Relaxed point defects in NaHgAs7O18 (R3m)

Each is one defect in a periodic cell, named by the atoms that it adds and removes. Nearby atoms may have rearranged, and its site needn't be the most stable one. Unless it was free, the lattice is the bulk crystal's, which may come from another functional.

One interstitial H atom (As28HHg4Na4O72, charge +1), loosely relaxed in r2SCAN+rVV10:
109
Lattice="0 9.694 4.9961 8.3952 -4.847 4.9961 8.3952 4.847 -4.9961" pbc="T T T"
O 9.969 3.915 -3.457
O 8.386 6.69 -3.472
O 6.804 3.943 -3.444
As 7.025 2.463 -2.492
O 11.176 3.275 -1.495
O 6.784 5.805 -1.484
O 10.04 5.794 -1.528
O 8.407 8.051 -1.502
O 8.403 3.02 -1.425
O 5.661 3.281 -1.427
As 12.61 2.441 -0.518
As 8.404 9.69 -0.53
H 6.488 1.107 -0.377
As 4.121 2.47 -0.445
Hg 8.442 4.935 -0.06
O 5.882 1.454 1.24
O 4.197 -0.603 1.347
O 2.574 1.488 1.322
O 6.821 3.942 1.349
O 4.198 4.301 1.323
O 12.606 -0.607 1.436
O 11.006 1.49 1.384
O 14.192 1.507 1.391
O 1.587 3.932 1.359
O 9.996 3.938 1.395
O 15.198 3.943 1.397
O 12.59 4.298 1.398
O 8.389 6.714 1.424
O 9.989 8.776 1.432
O 10.975 11.193 1.424
O 6.82 -0.941 1.492
O 8.425 1.838 1.493
O 2.599 6.359 1.526
O 5.793 6.378 1.541
O 14.174 6.359 1.549
O 6.804 8.82 1.511
O 8.36 11.512 1.51
O 10.02 -0.936 1.564
O 10.998 6.367 1.563
O 4.186 9.104 1.553
O 12.58 9.107 1.563
O 5.809 11.19 1.583
As 2.83 0.044 2.378
As 5.584 0.023 2.36
As 11.227 0.053 2.439
As 13.972 0.07 2.443
As 1.449 2.427 2.385
As 6.972 2.427 2.361
As 9.858 2.428 2.41
As 15.342 2.439 2.419
As 2.822 4.804 2.386
As 5.577 4.801 2.38
As 11.216 4.812 2.438
As 13.965 4.813 2.433
As 7.017 7.309 2.472
As 9.769 7.319 2.459
As 5.578 9.654 2.505
As 11.141 9.695 2.458
As 9.774 12.084 2.471
O 4.221 0.655 3.36
O 6.773 0.938 3.421
O 2.647 3.32 3.399
O 5.742 3.291 3.361
O 8.39 -1.866 3.501
O 5.638 -1.581 3.473
O 12.595 0.627 3.468
O 10.011 0.94 3.501
O 8.388 3.181 3.475
O 11.028 3.327 3.453
O 14.164 3.337 3.457
O 4.2 5.374 3.469
O 12.592 5.404 3.53
O 1.429 5.66 3.496
O 6.951 5.652 3.503
O 9.82 5.666 3.525
O 15.356 5.677 3.519
O 8.389 7.863 3.504
O 2.563 8.19 3.512
O 14.211 8.207 3.53
O 12.598 10.477 3.525
O 9.979 10.619 3.503
O 11.156 -1.592 3.555
O 5.787 8.183 3.573
O 10.957 8.217 3.554
O 4.19 10.425 3.57
O 6.842 10.596 3.686
As 8.39 4.826 4.479
Hg 8.364 0.019 4.905
Hg 4.147 7.19 4.935
Hg 12.616 7.26 4.949
Na 4.198 2.424 4.964
Na 12.589 2.439 4.983
Na 8.602 9.576 5.03
O 8.384 1.834 6.393
O 6.773 3.915 6.394
O 9.991 3.922 6.387
O 5.787 6.341 6.39
O 11.028 6.354 6.432
O 8.412 6.692 6.379
As 7.013 2.467 7.43
As 9.758 2.46 7.417
As 5.641 4.848 7.434
As 11.125 4.833 7.439
As 7.025 7.216 7.405
As 9.767 7.218 7.436
O 6.832 5.754 8.449
O 8.391 3.032 8.453
O 9.953 5.747 8.465
Na 8.381 4.846 9.978

One interstitial H atom (As28HHg4Na4O72, charge -1), loosely relaxed in r2SCAN+rVV10:
109
Lattice="0 9.694 4.9961 8.3952 -4.847 4.9961 8.3952 4.847 -4.9961" pbc="T T T"
Na 8.393 4.848 -4.953
O 6.779 3.841 -3.457
O 9.985 3.944 -3.391
O 8.525 6.707 -3.439
O 5.556 3.134 -1.496
O 8.38 2.933 -1.441
O 11.181 3.26 -1.432
O 6.685 5.503 -1.374
O 10.101 5.799 -1.432
O 8.822 8.109 -1.183
As 4.185 2.399 -0.493
As 12.639 2.434 -0.469
As 8.622 9.634 -0.392
Hg 8.387 4.891 -0.107
Na 8.399 0.019 0.01
Na 4.197 7.135 0.17
O 15.004 3.975 1.284
O 12.472 4.395 1.286
O 4.212 -0.607 1.424
O 12.562 -0.621 1.417
O 14.245 1.394 1.407
O 2.66 1.485 1.42
O 5.816 1.489 1.381
O 10.981 1.518 1.392
O 6.831 3.923 1.421
O 1.629 3.964 1.449
O 9.903 3.96 1.393
O 4.244 4.349 1.352
O 10.874 6.429 1.419
O 14.152 6.454 1.416
O 8.362 6.732 1.408
O 6.755 8.751 1.394
O 9.986 8.867 1.375
O 5.79 11.157 1.399
O 11.031 11.246 1.448
O 8.435 11.534 1.433
O 6.814 -0.928 1.537
O 9.968 -0.91 1.543
O 8.397 1.839 1.538
O 12.602 9.138 1.54
O 5.817 6.347 1.563
O 2.615 6.381 1.581
O 4.165 9.085 1.559
As 11.128 4.916 2.346
As 13.891 4.915 2.316
As 5.594 0.037 2.429
As 11.195 0.051 2.435
As 6.954 2.415 2.429
As 9.832 2.443 2.426
As 2.886 4.826 2.436
As 5.607 4.798 2.432
As 7.011 7.328 2.449
As 9.732 7.385 2.394
As 5.621 9.678 2.429
As 7.03 12.02 2.433
As 2.853 0.047 2.464
As 13.961 -0.025 2.456
As 1.535 2.44 2.47
As 15.377 2.384 2.475
As 11.18 9.74 2.455
As 9.776 12.093 2.488
H 12.715 3.188 3.219
O 12.459 5.646 3.335
O 12.556 0.618 3.447
O 2.85 3.31 3.382
O 11.038 3.392 3.402
O 15.196 5.67 3.421
O 8.392 -1.857 3.52
O 5.647 -1.606 3.51
O 11.122 -1.588 3.524
O 4.248 0.61 3.47
O 6.805 0.929 3.497
O 9.994 0.963 3.515
O 8.407 3.197 3.528
O 5.777 3.321 3.461
O 13.63 3.49 3.46
O 4.262 5.425 3.514
O 6.987 5.675 3.538
O 9.795 5.723 3.472
O 8.383 7.943 3.457
O 5.799 8.194 3.527
O 10.961 8.227 3.47
O 14.197 8.212 3.513
O 4.184 10.43 3.533
O 6.832 10.548 3.457
O 12.613 10.466 3.534
O 9.988 10.608 3.496
O 1.566 5.679 3.593
O 2.558 8.218 3.56
As 8.405 4.857 4.492
Hg 4.194 7.266 4.948
Hg 12.598 7.263 4.944
Hg 8.345 -0.044 5.01
Na 4.201 2.444 4.979
O 8.412 1.809 6.44
O 6.84 3.925 6.422
O 9.974 3.915 6.435
O 5.807 6.346 6.406
O 11 6.348 6.424
O 8.407 6.706 6.398
As 6.991 2.413 7.443
As 5.678 4.836 7.431
As 7.031 7.224 7.435
As 9.773 7.239 7.448
As 9.758 2.459 7.479
As 11.123 4.842 7.456
O 8.371 2.976 8.505
O 6.85 5.75 8.465
O 9.947 5.758 8.476

One interstitial H atom (As28HHg4Na4O72, atomic moments summing to 0.9 μB), loosely relaxed in r2SCAN+rVV10:
109
Lattice="0 9.694 4.9961 8.3952 -4.847 4.9961 8.3952 4.847 -4.9961" pbc="T T T"
O 9.932 3.911 -3.585
O 8.327 6.738 -3.57
O 6.796 3.913 -3.497
O 6.766 5.786 -1.57
O 9.838 5.785 -1.608
O 8.381 3.008 -1.505
O 5.637 3.252 -1.504
O 11.067 3.396 -1.545
O 8.373 8.038 -1.54
As 4.208 2.421 -0.52
As 8.401 9.68 -0.518
As 12.763 2.301 -0.4
Hg 8.397 4.862 -0.071
Na 8.417 0.017 0.002
Na 12.655 7.378 0.179
O 2.508 1.513 1.314
O 14.145 1.481 1.323
O 12.574 -0.612 1.397
O 4.141 -0.514 1.387
O 5.885 1.53 1.362
O 11.011 1.485 1.393
O 10.006 3.949 1.402
O 15.167 3.945 1.379
O 1.569 3.963 1.381
O 6.825 3.972 1.411
O 4.199 4.286 1.375
O 12.592 4.308 1.376
O 8.4 6.692 1.421
O 6.796 8.765 1.396
O 10.006 8.795 1.428
O 5.805 11.191 1.393
O 8.425 11.511 1.407
O 6.836 -0.994 1.532
O 8.439 1.883 1.522
O 14.199 6.348 1.548
O 2.616 6.352 1.533
O 5.782 6.368 1.54
O 4.211 9.109 1.53
O 11.051 11.214 1.454
O 9.978 -0.921 1.56
O 11.008 6.385 1.555
O 12.587 9.109 1.596
As 2.705 0.033 2.351
As 11.212 0.036 2.441
As 13.959 0.006 2.401
As 5.65 0.071 2.372
As 1.366 2.438 2.354
As 9.883 2.433 2.416
As 15.303 2.428 2.367
As 7.007 2.47 2.437
As 2.824 4.805 2.417
As 5.563 4.827 2.428
As 11.223 4.828 2.424
As 13.959 4.812 2.426
As 7.015 7.318 2.442
As 5.654 9.695 2.429
As 7.046 12.066 2.408
As 9.794 12.125 2.44
As 9.77 7.333 2.451
As 11.147 9.711 2.481
H 3.86 1.857 3.153
O 12.606 0.609 3.437
O 3.961 0.923 3.448
O 2.635 3.278 3.391
O 5.744 3.335 3.426
O 11.055 3.341 3.442
O 14.135 3.312 3.421
O 8.416 -1.903 3.527
O 11.169 -1.601 3.522
O 10.036 0.954 3.52
O 6.887 1.055 3.537
O 8.427 3.253 3.505
O 4.182 5.395 3.518
O 12.6 5.407 3.515
O 1.447 5.653 3.513
O 6.945 5.69 3.522
O 9.839 5.69 3.524
O 15.373 5.655 3.514
O 8.388 7.894 3.47
O 2.601 8.196 3.497
O 5.81 8.211 3.519
O 14.237 8.16 3.522
O 4.209 10.465 3.5
O 6.837 10.601 3.453
O 10.002 10.654 3.5
O 10.955 8.221 3.555
O 12.667 10.386 3.604
O 5.729 -1.833 3.702
As 8.405 4.866 4.503
Hg 8.382 0.005 4.896
Hg 12.6 7.261 4.927
Na 12.596 2.416 4.974
Hg 4.208 7.286 4.959
O 8.413 1.826 6.402
O 6.77 3.881 6.369
O 10.014 3.916 6.373
O 5.78 6.325 6.443
O 11.014 6.352 6.396
O 8.411 6.674 6.395
As 7.043 2.45 7.426
As 9.789 2.467 7.416
As 11.16 4.84 7.414
As 9.776 7.215 7.426
As 5.666 4.809 7.453
As 7.039 7.173 7.461
O 8.417 3.026 8.449
O 6.923 5.643 8.422
O 9.982 5.735 8.444
Na 8.402 4.84 9.955
